Relaxed structures: Pmc21 InGaN2(010) [wurtzite (10-10)] on Fm-3m TmN(100)

3 cells of InGaN2(010) on 5 of TmN(100), with [100] along [011]; the film is strained by +3.3% and +1.1% in the plane and −1.4% along its normal. The learned potential PET-MAD placed the film on the substrate, for up to three pairs of terminations. DFT then relaxed up to 6 Å on each side of the interface, with the rest of the substrate held and the rest of the film rigid, and the same atoms of each slab alone.

The interface (24 Ga, 24 In, 98 N and 50 Tm atoms), relaxed in r2SCAN+rVV10:
196
Lattice="3.3775 0 0 0 16.8874 0 0 0 60.48" pbc="T T F"
Tm 1.689 1.687 7.68
N 3.374 3.375 7.732
Tm 1.689 5.064 7.68
N 3.374 6.753 7.732
Tm 1.689 8.442 7.68
N 3.374 10.13 7.732
Tm 1.689 11.819 7.68
N 3.374 13.508 7.732
Tm 1.689 15.197 7.68
N 3.374 16.885 7.732
Tm 0.001 -0.001 10.101
N 1.686 1.689 10.082
Tm 0.001 3.377 10.101
N 1.686 5.067 10.082
Tm 0.001 6.754 10.101
N 1.686 8.444 10.082
Tm 0.001 10.132 10.101
N 1.686 11.822 10.082
Tm 0.001 13.509 10.101
N 1.686 15.199 10.082
N 0 0 12.593
Tm 1.689 1.689 12.593
N 0 3.377 12.593
Tm 1.689 5.066 12.593
N 0 6.755 12.593
Tm 1.689 8.444 12.593
N 0 10.132 12.593
Tm 1.689 11.821 12.593
N 0 13.51 12.593
Tm 1.689 15.199 12.593
Tm 0 0 14.981
N 1.689 1.689 14.981
Tm 0 3.377 14.981
N 1.689 5.066 14.981
Tm 0 6.755 14.981
N 1.689 8.444 14.981
Tm 0 10.132 14.981
N 1.689 11.821 14.981
Tm 0 13.51 14.981
N 1.689 15.199 14.981
N 0 0 17.369
Tm 1.689 1.689 17.369
N 0 3.377 17.369
Tm 1.689 5.066 17.369
N 0 6.755 17.369
Tm 1.689 8.444 17.369
N 0 10.132 17.369
Tm 1.689 11.821 17.369
N 0 13.51 17.369
Tm 1.689 15.199 17.369
Tm 0 0 19.757
N 1.689 1.689 19.757
Tm 0 3.377 19.757
N 1.689 5.066 19.757
Tm 0 6.755 19.757
N 1.689 8.444 19.757
Tm 0 10.132 19.757
N 1.689 11.821 19.757
Tm 0 13.51 19.757
N 1.689 15.199 19.757
N 0 0 22.146
Tm 1.689 1.689 22.146
N 0 3.377 22.146
Tm 1.689 5.066 22.146
N 0 6.755 22.146
Tm 1.689 8.444 22.146
N 0 10.132 22.146
Tm 1.689 11.821 22.146
N 0 13.51 22.146
Tm 1.689 15.199 22.146
Tm 0 0 24.534
N 1.689 1.689 24.534
Tm 0 3.377 24.534
N 1.689 5.066 24.534
Tm 0 6.755 24.534
N 1.689 8.444 24.534
Tm 0 10.132 24.534
N 1.689 11.821 24.534
Tm 0 13.51 24.534
N 1.689 15.199 24.534
N 0 0.008 26.875
Tm 1.689 8.425 26.864
N 0 10.18 26.874
Tm 1.689 11.836 26.904
N 0 13.485 26.922
Tm 1.689 15.142 26.859
Tm 1.689 1.696 26.978
N 0 6.742 26.992
Tm 1.689 5.083 27.095
N 0 3.382 27.151
N 1.69 8.607 29.026
Tm 0 10.144 29.148
N 1.689 15.181 29.075
Tm 3.377 16.729 29.118
N 1.688 1.418 29.294
N 1.688 11.767 29.316
Tm 0 7.014 29.424
Tm 0.001 13.575 29.4
N 1.687 5.168 29.523
Tm 0.002 3.348 29.591
Ga 1.686 0.917 31.318
Ga 1.686 11.72 31.349
N 1.683 2.802 31.519
Ga 1.685 5.714 31.524
N 1.681 7.619 31.52
N 1.683 13.633 31.468
N 3.374 0.013 32.041
N 3.374 10.894 32.08
In 3.37 8.652 32.316
N 3.373 5.33 32.403
In 3.372 14.619 32.355
In 3.372 3.255 32.708
In 3.373 11.641 34.236
In 3.373 0.364 34.326
In 3.373 6.106 34.413
N 3.372 13.873 34.413
N 3.372 8.279 34.471
N 3.372 2.516 34.646
Ga 1.683 8.868 35.32
Ga 1.683 14.422 35.306
Ga 1.683 3.213 35.397
N 1.684 5.186 35.408
N 1.684 10.858 35.353
N 1.684 16.421 35.368
N 1.683 2.364 37.09
N 1.683 7.993 37.09
N 1.683 13.622 37.09
Ga 1.684 0.381 37.175
Ga 1.684 6.01 37.175
Ga 1.684 11.639 37.175
In 3.372 3.206 38.124
N 3.373 5.415 38.058
In 3.372 8.836 38.124
N 3.373 11.044 38.058
In 3.372 14.465 38.124
N 3.373 16.673 38.058
In 3.373 0.392 40.139
In 3.373 6.021 40.139
In 3.373 11.65 40.139
N 3.372 2.6 40.205
N 3.372 8.23 40.205
N 3.372 13.859 40.205
Ga 1.683 3.194 41.087
Ga 1.683 8.823 41.087
Ga 1.683 14.453 41.087
N 1.685 5.177 41.172
N 1.685 10.806 41.172
N 1.685 16.436 41.172
Ga 1.684 0.381 42.941
N 1.683 2.364 42.855
Ga 1.684 6.01 42.941
N 1.683 7.993 42.855
Ga 1.684 11.639 42.941
N 1.683 13.622 42.855
N 3.373 5.415 43.823
N 3.373 11.044 43.823
N 3.373 16.673 43.823
In 3.372 3.206 43.89
In 3.372 8.836 43.89
In 3.372 14.465 43.89
In 3.373 0.392 45.905
In 3.373 6.021 45.905
In 3.373 11.65 45.905
N 3.372 2.6 45.971
N 3.372 8.23 45.971
N 3.372 13.859 45.971
Ga 1.683 3.194 46.852
N 1.685 5.177 46.938
Ga 1.683 8.823 46.852
N 1.685 10.806 46.938
Ga 1.683 14.453 46.852
N 1.685 16.436 46.938
N 1.683 2.356 48.626
N 1.683 7.985 48.626
N 1.683 13.614 48.626
Ga 1.685 0.366 48.719
Ga 1.685 5.995 48.719
Ga 1.685 11.625 48.719
In 3.371 3.228 49.605
N 3.373 5.418 49.584
In 3.371 8.858 49.605
N 3.373 11.047 49.584
In 3.371 14.487 49.605
N 3.373 16.677 49.584
In 3.376 0.345 51.743
In 3.376 5.974 51.743
In 3.376 11.604 51.743
N 3.372 2.528 51.762
N 3.372 8.157 51.762
N 3.372 13.786 51.762
Ga 1.683 3.338 52.287
Ga 1.683 8.967 52.287
Ga 1.683 14.596 52.287
N 1.687 5.12 52.588
N 1.687 10.749 52.588
N 1.687 16.378 52.588

The strained slab of Pmc21 InGaN2(010) [wurtzite (10-10)] alone (24 Ga, 24 In and 48 N atoms), relaxed in r2SCAN+rVV10:
96
Lattice="3.3775 0 0 0 16.8874 0 0 0 34.56" pbc="T T F"
N 1.683 2.312 6.697
N 1.683 7.941 6.697
N 1.684 13.57 6.697
Ga 1.683 0.535 7.017
Ga 1.683 6.164 7.017
Ga 1.683 11.793 7.017
In 3.372 3.169 7.545
N 3.372 5.346 7.541
In 3.372 8.799 7.546
N 3.372 10.975 7.541
In 3.372 14.428 7.545
N 3.372 16.604 7.541
In 3.372 0.407 9.69
N 3.371 2.593 9.712
In 3.372 6.036 9.69
N 3.371 8.222 9.712
In 3.371 11.666 9.69
N 3.371 13.851 9.712
Ga 1.683 3.173 10.572
Ga 1.683 8.803 10.572
Ga 1.683 14.432 10.572
N 1.683 5.165 10.669
N 1.683 10.794 10.669
N 1.683 16.423 10.669
Ga 1.683 0.373 12.441
N 1.682 2.356 12.356
Ga 1.683 6.003 12.441
N 1.682 7.985 12.356
Ga 1.683 11.632 12.441
N 1.682 13.614 12.356
N 3.371 5.408 13.323
N 3.371 11.037 13.323
N 3.371 16.666 13.323
In 3.371 3.199 13.39
In 3.371 8.828 13.39
In 3.371 14.457 13.39
In 3.372 0.384 15.405
In 3.372 6.013 15.405
In 3.372 11.642 15.405
N 3.37 2.593 15.471
N 3.37 8.222 15.471
N 3.37 13.851 15.471
Ga 1.681 3.187 16.352
N 1.683 5.17 16.438
Ga 1.681 8.816 16.352
N 1.683 10.799 16.438
Ga 1.681 14.445 16.352
N 1.683 16.428 16.438
N 1.682 2.356 18.121
N 1.682 7.985 18.121
N 1.682 13.614 18.121
Ga 1.683 0.373 18.206
Ga 1.683 6.003 18.206
Ga 1.683 11.632 18.206
N 3.371 5.408 19.089
N 3.371 11.037 19.089
N 3.371 16.666 19.089
In 3.371 3.199 19.155
In 3.371 8.828 19.155
In 3.371 14.457 19.155
In 3.372 0.384 21.17
N 3.37 2.593 21.236
In 3.372 6.013 21.17
N 3.37 8.222 21.236
In 3.372 11.642 21.17
N 3.37 13.851 21.236
Ga 1.681 3.187 22.118
Ga 1.681 8.816 22.118
Ga 1.681 14.445 22.118
N 1.683 5.17 22.204
N 1.683 10.799 22.204
N 1.683 16.428 22.204
N 1.681 2.349 23.892
N 1.681 7.978 23.892
N 1.681 13.607 23.892
Ga 1.683 0.359 23.985
Ga 1.683 5.988 23.985
Ga 1.683 11.617 23.985
In 3.37 3.221 24.871
N 3.371 5.411 24.85
In 3.37 8.85 24.871
N 3.371 11.04 24.85
In 3.37 14.479 24.871
N 3.371 16.669 24.85
In 3.375 0.338 27.009
N 3.371 2.52 27.027
In 3.375 5.967 27.009
N 3.371 8.149 27.027
In 3.375 11.596 27.009
N 3.371 13.778 27.027
Ga 1.682 3.331 27.553
Ga 1.682 8.96 27.553
Ga 1.682 14.589 27.553
N 1.685 5.112 27.854
N 1.685 10.741 27.854
N 1.685 16.37 27.854

The interface (24 Ga, 24 In, 98 N and 50 Tm atoms), relaxed in r2SCAN+rVV10:
196
Lattice="3.3775 0 0 0 16.8874 0 0 0 60.48" pbc="T T F"
Tm 1.689 1.687 7.632
Tm 1.689 5.064 7.632
Tm 1.689 8.442 7.632
Tm 1.689 11.819 7.632
Tm 1.689 15.197 7.632
N 3.374 3.375 7.684
N 3.374 6.753 7.684
N 3.374 10.13 7.684
N 3.374 13.508 7.684
N 3.374 16.885 7.684
N 1.686 1.689 10.034
N 1.686 5.067 10.034
N 1.686 8.444 10.034
N 1.686 11.822 10.034
N 1.686 15.199 10.034
Tm 0.001 -0.001 10.053
Tm 0.001 3.377 10.053
Tm 0.001 6.754 10.053
Tm 0.001 10.132 10.053
Tm 0.001 13.509 10.053
N 0 0 12.545
Tm 1.689 1.689 12.545
N 0 3.377 12.545
Tm 1.689 5.066 12.545
N 0 6.755 12.545
Tm 1.689 8.444 12.545
N 0 10.132 12.545
Tm 1.689 11.821 12.545
N 0 13.51 12.545
Tm 1.689 15.199 12.545
Tm 0 0 14.933
N 1.689 1.689 14.933
Tm 0 3.377 14.933
N 1.689 5.066 14.933
Tm 0 6.755 14.933
N 1.689 8.444 14.933
Tm 0 10.132 14.933
N 1.689 11.821 14.933
Tm 0 13.51 14.933
N 1.689 15.199 14.933
N 0 0 17.321
Tm 1.689 1.689 17.321
N 0 3.377 17.321
Tm 1.689 5.066 17.321
N 0 6.755 17.321
Tm 1.689 8.444 17.321
N 0 10.132 17.321
Tm 1.689 11.821 17.321
N 0 13.51 17.321
Tm 1.689 15.199 17.321
Tm 0 0 19.709
N 1.689 1.689 19.709
Tm 0 3.377 19.709
N 1.689 5.066 19.709
Tm 0 6.755 19.709
N 1.689 8.444 19.709
Tm 0 10.132 19.709
N 1.689 11.821 19.709
Tm 0 13.51 19.709
N 1.689 15.199 19.709
N 0 0 22.098
Tm 1.689 1.689 22.098
N 0 3.377 22.098
Tm 1.689 5.066 22.098
N 0 6.755 22.098
Tm 1.689 8.444 22.098
N 0 10.132 22.098
Tm 1.689 11.821 22.098
N 0 13.51 22.098
Tm 1.689 15.199 22.098
Tm 0 0 24.486
N 1.689 1.689 24.486
Tm 0 3.377 24.486
N 1.689 5.066 24.486
Tm 0 6.755 24.486
N 1.689 8.444 24.486
Tm 0 10.132 24.486
N 1.689 11.821 24.486
Tm 0 13.51 24.486
N 1.689 15.199 24.486
Tm 1.687 1.629 26.845
N 0.001 3.359 26.825
Tm 1.699 11.78 26.829
Tm 1.681 5.119 26.85
N 3.361 6.767 26.947
N 3.372 10.11 26.915
N 0.011 13.543 26.868
Tm 1.702 15.223 26.89
N 3.37 16.866 26.889
Tm 1.701 8.44 26.997
Tm 0.039 3.345 29.019
N 1.663 11.878 29.032
N 1.683 1.72 29.144
N 1.644 4.969 29.103
Tm 0.054 13.457 29.114
Tm 3.357 10.326 29.372
N 1.752 15.117 29.362
Tm 3.293 0.089 29.483
Tm 3.284 6.576 29.488
N 1.812 8.445 29.505
In 2.283 14.806 31.65
N 2.575 0.056 31.723
In 2.325 8.846 31.725
N 2.631 10.996 31.654
N 2.603 5.74 31.78
In 2.365 3.624 31.884
Ga 0.897 11.685 32.467
Ga 0.865 0.618 32.588
N 0.661 13.756 32.561
N 0.718 2.616 32.715
Ga 0.872 6.205 32.708
N 0.682 8.126 32.804
N 0.823 16.605 34.347
N 0.84 11.007 34.354
Ga 0.751 14.603 34.392
N 0.84 5.331 34.46
Ga 0.767 9.05 34.501
Ga 0.778 3.371 34.55
N 2.45 14.039 35.306
In 2.508 0.511 35.397
N 2.471 2.728 35.359
In 2.524 6.228 35.435
N 2.461 8.417 35.364
In 2.521 11.829 35.381
In 2.49 3.38 37.423
In 2.49 9.009 37.423
In 2.49 14.638 37.423
N 2.489 5.589 37.489
N 2.489 11.218 37.489
N 2.489 16.847 37.489
Ga 0.8 0.553 38.371
Ga 0.8 6.183 38.371
Ga 0.8 11.812 38.371
N 0.802 2.536 38.456
N 0.802 8.165 38.456
N 0.802 13.795 38.456
N 0.801 5.352 40.14
N 0.801 10.981 40.14
N 0.801 16.61 40.14
Ga 0.802 3.369 40.225
Ga 0.802 8.998 40.225
Ga 0.802 14.627 40.225
N 2.49 2.774 41.107
N 2.49 8.403 41.107
N 2.49 14.032 41.107
In 2.49 0.566 41.174
In 2.49 6.195 41.174
In 2.49 11.824 41.174
In 2.49 3.38 43.189
In 2.49 9.009 43.189
In 2.49 14.638 43.189
N 2.489 5.589 43.255
N 2.489 11.218 43.255
N 2.489 16.847 43.255
Ga 0.8 0.553 44.137
Ga 0.8 6.183 44.137
Ga 0.8 11.812 44.137
N 0.802 2.536 44.222
N 0.802 8.165 44.222
N 0.802 13.795 44.222
N 0.801 5.352 45.905
N 0.801 10.981 45.905
N 0.801 16.61 45.905
Ga 0.802 3.369 45.991
Ga 0.802 8.998 45.991
Ga 0.802 14.627 45.991
In 2.49 0.566 46.939
N 2.49 2.774 46.873
In 2.49 6.195 46.939
N 2.49 8.403 46.873
In 2.49 11.824 46.939
N 2.49 14.032 46.873
In 2.494 3.361 48.967
N 2.492 5.575 49.016
In 2.494 8.99 48.967
N 2.492 11.204 49.016
In 2.494 14.619 48.967
N 2.492 16.833 49.016
Ga 0.803 0.571 49.832
Ga 0.803 6.2 49.832
Ga 0.803 11.829 49.832
N 0.805 2.534 49.99
N 0.805 8.164 49.99
N 0.805 13.793 49.99
N 0.804 5.359 51.662
N 0.804 10.988 51.662
N 0.804 16.617 51.662
Ga 0.807 3.378 51.846
Ga 0.807 9.007 51.846
Ga 0.807 14.636 51.846
In 2.493 0.777 52.402
In 2.493 6.406 52.402
In 2.493 12.035 52.402
N 2.494 2.815 52.627
N 2.494 8.444 52.627
N 2.494 14.073 52.627

The strained slab of Pmc21 InGaN2(010) [wurtzite (10-10)] alone (24 Ga, 24 In and 48 N atoms), relaxed in r2SCAN+rVV10:
96
Lattice="3.3775 0 0 0 16.8874 0 0 0 34.56" pbc="T T F"
N 2.489 5.587 6.851
N 2.489 11.216 6.851
N 2.489 16.846 6.851
In 2.489 3.538 7.029
In 2.489 9.167 7.029
In 2.489 14.796 7.029
Ga 0.8 0.521 7.615
Ga 0.8 6.15 7.615
Ga 0.8 11.78 7.615
N 0.8 2.506 7.79
N 0.8 8.135 7.79
N 0.8 13.764 7.79
N 0.8 5.312 9.476
N 0.8 10.941 9.476
N 0.8 16.571 9.476
Ga 0.8 3.347 9.615
Ga 0.8 8.976 9.615
Ga 0.8 14.605 9.615
N 2.489 2.717 10.442
N 2.489 8.347 10.442
N 2.489 13.976 10.442
In 2.489 0.508 10.49
In 2.489 6.137 10.49
In 2.489 11.766 10.49
In 2.488 3.34 12.521
In 2.488 8.969 12.521
In 2.488 14.598 12.521
N 2.487 5.549 12.587
N 2.487 11.178 12.587
N 2.487 16.807 12.587
Ga 0.798 0.513 13.469
Ga 0.798 6.143 13.469
Ga 0.798 11.772 13.469
N 0.8 2.497 13.554
N 0.8 8.126 13.554
N 0.8 13.755 13.554
N 0.798 5.312 15.238
N 0.798 10.941 15.238
N 0.798 16.57 15.238
Ga 0.799 3.329 15.323
Ga 0.799 8.958 15.323
Ga 0.799 14.588 15.323
N 2.488 2.734 16.205
N 2.488 8.363 16.205
N 2.488 13.992 16.205
In 2.487 0.526 16.272
In 2.487 6.155 16.272
In 2.487 11.784 16.272
In 2.488 3.34 18.287
In 2.488 8.969 18.287
In 2.488 14.598 18.287
N 2.487 5.549 18.353
N 2.487 11.178 18.353
N 2.487 16.807 18.353
Ga 0.798 0.513 19.234
Ga 0.798 6.143 19.234
Ga 0.798 11.772 19.234
N 0.8 2.497 19.32
N 0.8 8.126 19.32
N 0.8 13.755 19.32
N 0.798 5.312 21.003
N 0.798 10.941 21.003
N 0.798 16.57 21.003
Ga 0.799 3.329 21.088
Ga 0.799 8.958 21.088
Ga 0.799 14.588 21.088
In 2.487 0.526 22.037
N 2.488 2.734 21.971
In 2.487 6.155 22.037
N 2.488 8.363 21.971
In 2.487 11.784 22.037
N 2.488 13.992 21.971
In 2.491 3.321 24.065
N 2.49 5.535 24.114
In 2.491 8.95 24.065
N 2.49 11.164 24.114
In 2.491 14.58 24.065
N 2.49 16.793 24.114
Ga 0.801 0.531 24.93
Ga 0.801 6.16 24.93
Ga 0.801 11.789 24.93
N 0.802 2.495 25.088
N 0.802 8.124 25.088
N 0.802 13.753 25.088
N 0.802 5.319 26.76
N 0.802 10.948 26.76
N 0.802 16.577 26.76
Ga 0.804 3.338 26.944
Ga 0.804 8.967 26.944
Ga 0.804 14.597 26.944
In 2.49 0.737 27.5
In 2.49 6.366 27.5
In 2.49 11.995 27.5
N 2.492 2.775 27.724
N 2.492 8.404 27.724
N 2.492 14.033 27.724
